Relaxed structures: P-3m1 MgO2H2(0001) on Fm-3m ZrO2(111)

4 cells of MgO2H2(0001) on 3 of ZrO2(111), with [2-1-10] along [1-21]; the film is strained by −0.3% and −0.3% in the plane and +0.4% along its normal. The learned potential PET-MAD placed the film on the substrate, for up to three pairs of terminations. DFT then relaxed up to 6 Å on each side of the interface, with the rest of the substrate held and the rest of the film rigid, and the same atoms of each slab alone.

The interface (32 H, 16 Mg, 74 O and 21 Zr atoms), relaxed in r2SCAN+rVV10:
143
Lattice="0 6.2226 0 -5.3889 -3.1113 0 0 0 51.84" pbc="T T F"
O -5.386 -1.037 6.635
O -3.59 2.074 6.635
O -1.793 5.186 6.635
Zr -3.594 -0.008 7.429
Zr -1.798 3.103 7.429
Zr -0.002 6.214 7.429
O -5.387 1.035 8.169
O -1.794 1.035 8.169
O -3.591 4.146 8.169
O -3.592 -0.002 9.576
O -5.388 3.109 9.576
O -1.796 3.109 9.576
Zr -3.597 -2.076 10.322
Zr -1.801 1.035 10.322
Zr -0.004 4.146 10.322
O -5.388 -1.039 11.051
O -3.592 2.073 11.051
O -1.796 5.184 11.051
O -3.593 -2.074 12.521
O -1.796 1.037 12.521
O 0 4.148 12.521
Zr -1.796 -1.037 13.254
Zr -3.593 2.074 13.254
Zr 0 2.074 13.254
O -3.593 0 13.988
O 0 0 13.988
O -1.796 3.111 13.988
O -1.796 -1.037 15.454
O -3.593 2.074 15.454
O 0 2.074 15.454
Zr -3.593 0 16.188
Zr 0 0 16.188
Zr -1.796 3.111 16.188
O -3.593 -2.074 16.921
O -1.796 1.037 16.921
O 0 4.148 16.921
O -3.593 0 18.387
O 0 0 18.387
O -1.796 3.111 18.387
Zr -3.593 -2.074 19.121
Zr -1.796 1.037 19.121
Zr 0 4.148 19.121
O -1.796 -1.037 19.854
O -3.593 2.074 19.854
O 0 2.074 19.854
O -3.59 -2.073 21.331
O -1.796 1.035 21.331
O -0.002 4.149 21.331
Zr -5.388 -1.037 22.065
Zr -1.796 -1.037 22.057
Zr -3.592 2.074 22.065
O -5.385 -3.109 22.803
O -3.596 0.002 22.804
O -1.796 3.107 22.803
O -3.592 2.074 24.217
O 0 2.074 24.218
O -1.795 5.185 24.197
Zr -3.587 -0.002 24.946
Zr -1.796 3.116 24.944
Zr -0.003 6.22 24.943
O -1.796 1.01 25.702
O -3.569 4.161 25.702
O -0.022 4.162 25.703
H -1.783 5.182 27.407
H -4.824 0.708 27.453
H -1.783 1.682 27.452
H -4.146 3.825 27.452
O -4.46 0.499 28.32
O -1.779 2.094 28.323
O -4.5 3.618 28.324
O -1.783 5.182 28.363
Mg -5.376 -1.041 29.361
Mg -2.685 0.525 29.385
Mg -5.366 2.068 29.386
Mg -2.689 3.619 29.386
O -3.581 -1.028 30.42
O -0.875 0.51 30.421
O -3.58 2.07 30.434
O -0.895 3.62 30.42
H -3.586 -1.003 31.38
H -0.851 0.503 31.381
H -3.58 2.069 31.395
H -0.913 3.601 31.381
H -4.501 0.525 32.002
H -1.781 2.045 32.002
H -4.456 3.641 32.002
H -1.782 5.182 32.002
O -4.478 0.516 32.963
O -1.783 2.071 32.963
O -4.478 3.627 32.963
O -1.783 5.183 32.963
Mg -5.375 -1.04 34.004
Mg -2.681 0.515 34.004
Mg -5.375 2.071 34.004
Mg -2.681 3.627 34.004
O -3.578 -1.041 35.043
O -0.884 0.514 35.043
O -3.578 2.07 35.043
O -0.884 3.626 35.043
H -3.578 -1.042 36.008
H -0.884 0.513 36.008
H -3.578 2.069 36.008
H -0.884 3.624 36.008
H -4.477 0.515 36.588
H -1.783 2.071 36.588
H -4.477 3.626 36.588
H -1.783 5.182 36.588
O -4.478 0.516 37.553
O -1.783 2.071 37.553
O -4.478 3.627 37.553
O -1.783 5.183 37.553
Mg -5.375 -1.04 38.594
Mg -2.681 0.515 38.594
Mg -5.375 2.071 38.594
Mg -2.681 3.627 38.594
O -3.578 -1.041 39.633
O -0.884 0.514 39.633
O -3.578 2.07 39.633
O -0.884 3.626 39.633
H -3.578 -1.042 40.598
H -0.884 0.513 40.598
H -3.578 2.069 40.598
H -0.884 3.624 40.598
H -4.482 0.513 41.227
H -1.788 2.068 41.227
H -4.482 3.624 41.227
H -1.788 5.18 41.227
O -4.478 0.512 42.186
O -1.783 2.067 42.186
O -4.478 3.623 42.186
O -1.783 5.179 42.186
Mg -5.376 -1.043 43.233
Mg -2.682 0.513 43.233
Mg -5.376 2.068 43.233
Mg -2.682 3.624 43.233
O -3.58 -1.044 44.257
O -0.885 0.511 44.257
O -3.58 2.067 44.257
O -0.885 3.623 44.257
H -3.573 -1.047 45.212
H -0.878 0.508 45.212
H -3.573 2.064 45.212
H -0.878 3.62 45.212

The strained slab of P-3m1 MgO2H2(0001) alone (32 H, 16 Mg and 32 O atoms), relaxed in r2SCAN+rVV10:
80
Lattice="0 6.2226 0 -5.3889 -3.1113 0 0 0 32" pbc="T T F"
H -4.472 0.511 7.083
H -1.777 2.067 7.083
H -4.472 3.623 7.083
H -1.777 5.178 7.083
O -4.474 0.514 8.039
O -1.78 2.069 8.039
O -4.474 3.625 8.039
O -1.78 5.181 8.039
Mg -5.372 -1.042 9.072
Mg -2.678 0.514 9.072
Mg -5.372 2.069 9.072
Mg -2.678 3.625 9.072
O -3.576 -1.042 10.116
O -0.882 0.514 10.116
O -3.576 2.069 10.116
O -0.882 3.625 10.116
H -3.577 -1.042 11.077
H -0.882 0.513 11.077
H -3.577 2.069 11.077
H -0.882 3.625 11.077
H -4.476 0.513 11.702
H -1.782 2.069 11.702
H -4.476 3.624 11.702
H -1.782 5.18 11.702
O -4.478 0.513 12.663
O -1.783 2.069 12.663
O -4.478 3.625 12.663
O -1.783 5.18 12.663
Mg -5.375 -1.042 13.704
Mg -2.68 0.513 13.704
Mg -5.375 2.069 13.704
Mg -2.68 3.625 13.704
O -3.578 -1.043 14.743
O -0.884 0.512 14.743
O -3.578 2.068 14.743
O -0.884 3.624 14.743
H -3.578 -1.045 15.708
H -0.884 0.511 15.708
H -3.578 2.067 15.708
H -0.884 3.622 15.708
H -4.477 0.513 16.287
H -1.782 2.068 16.287
H -4.477 3.624 16.287
H -1.782 5.18 16.287
O -4.478 0.513 17.252
O -1.783 2.069 17.252
O -4.478 3.625 17.252
O -1.783 5.18 17.252
Mg -5.375 -1.042 18.294
Mg -2.68 0.513 18.294
Mg -5.375 2.069 18.294
Mg -2.68 3.625 18.294
O -3.578 -1.043 19.332
O -0.884 0.512 19.332
O -3.578 2.068 19.332
O -0.884 3.624 19.332
H -3.578 -1.045 20.297
H -0.884 0.511 20.297
H -3.578 2.067 20.297
H -0.884 3.622 20.297
H -4.482 0.511 20.927
H -1.788 2.066 20.927
H -4.482 3.622 20.927
H -1.788 5.178 20.927
O -4.478 0.51 21.886
O -1.783 2.065 21.886
O -4.478 3.621 21.886
O -1.783 5.177 21.886
Mg -5.376 -1.045 22.933
Mg -2.681 0.511 22.933
Mg -5.376 2.066 22.933
Mg -2.681 3.622 22.933
O -3.579 -1.046 23.957
O -0.885 0.509 23.957
O -3.579 2.065 23.957
O -0.885 3.62 23.957
H -3.572 -1.049 24.912
H -0.878 0.506 24.912
H -3.572 2.062 24.912
H -0.878 3.618 24.912
